Relaxed structures from a DFT study of the aqueous oxidation of the Ge-Ge bond of Ge(OH)3-GeH3 (a cluster model of germanium) by HO2⁻; 3 further explicit waters, multistep oxidation

They can include metastable forms and fragments. Learned potentials proposed many of the starting structures.

The reactants' complex (2 Ge, 13 H and 8 O atoms, charge -1, singlet), relaxed in B3LYP-D4 in a continuum of water:
23
pbc="F F F"
O -0.671 -0.361 -0.403
Ge 0.394 0.991 -0.091
O -0.404 1.767 1.385
O 2.003 0.407 0.513
Ge 0.777 2.593 -1.884
O -1.136 -0.448 2.732
O -2.058 -0.887 1.704
O 1.286 -1.799 2.148
O -1.742 -0.336 -2.829
O 0.482 -2.732 -0.349
H -0.89 0.47 2.427
H 0.142 2.464 1.783
H 1.869 -0.349 1.132
H -0.566 3.239 -2.263
H 1.762 3.673 -1.404
H 1.363 1.849 -3.096
H -1.526 -0.725 0.837
H 0.448 -1.375 2.434
H 1.033 -2.279 1.324
H -1.025 -0.606 -3.421
H -1.329 -0.343 -1.913
H 0.03 -1.834 -0.425
H -0.239 -3.378 -0.34

The products' complex (2 Ge, 13 H and 8 O atoms, charge -1, singlet), relaxed in B3LYP-D4 in a continuum of water:
23
pbc="F F F"
O 1.741 -2.67 0.443
Ge 0.771 -1.15 0.483
O 1.022 -0.654 2.182
O -0.861 -1.33 -0.036
Ge 2.039 0.023 -2.263
O 1.664 0.083 -0.48
O -0.009 2.318 -0.078
O -1.745 0.675 -1.51
O -0.769 1.45 2.47
O -2.648 -0.448 1.689
H 1.505 -3.218 -0.322
H 0.439 0.118 2.393
H -1.392 -0.116 -0.992
H 1.032 -0.928 -2.931
H 3.483 -0.486 -2.398
H 1.886 1.471 -2.748
H 0.734 1.682 -0.169
H -0.709 1.881 -0.618
H -1.381 0.574 -2.402
H -1.519 0.844 2.264
H -0.533 1.845 1.597
H -2.778 -1.119 2.374
H -1.973 -0.846 1.052

An intermediate (2 Ge, 13 H and 8 O atoms, charge -1, singlet), relaxed in B3LYP-D4 in a continuum of water:
23
pbc="F F F"
O -1.136 -0.543 0.617
Ge -0.574 -0.462 -1.158
O -0.312 -2.145 -1.818
O -2.342 -0.43 -1.846
Ge -0.002 1.728 -2.092
O 1.344 -0.493 -0.499
O 1.859 -1.81 -0.141
O 2.027 1.179 1.55
O -0.712 1.828 1.945
O 0.509 -1.941 2.236
H -2.096 -0.689 0.644
H 0.528 -2.468 -1.441
H -2.748 -1.31 -1.803
H 1.009 2.478 -1.207
H -1.276 2.586 -2.229
H 0.614 1.541 -3.494
H 1.484 -1.946 0.768
H 1.824 0.567 0.798
H 1.139 1.518 1.79
H -0.914 0.996 1.45
H -0.956 2.541 1.336
H -0.174 -1.417 1.743
H 0.907 -1.309 2.853
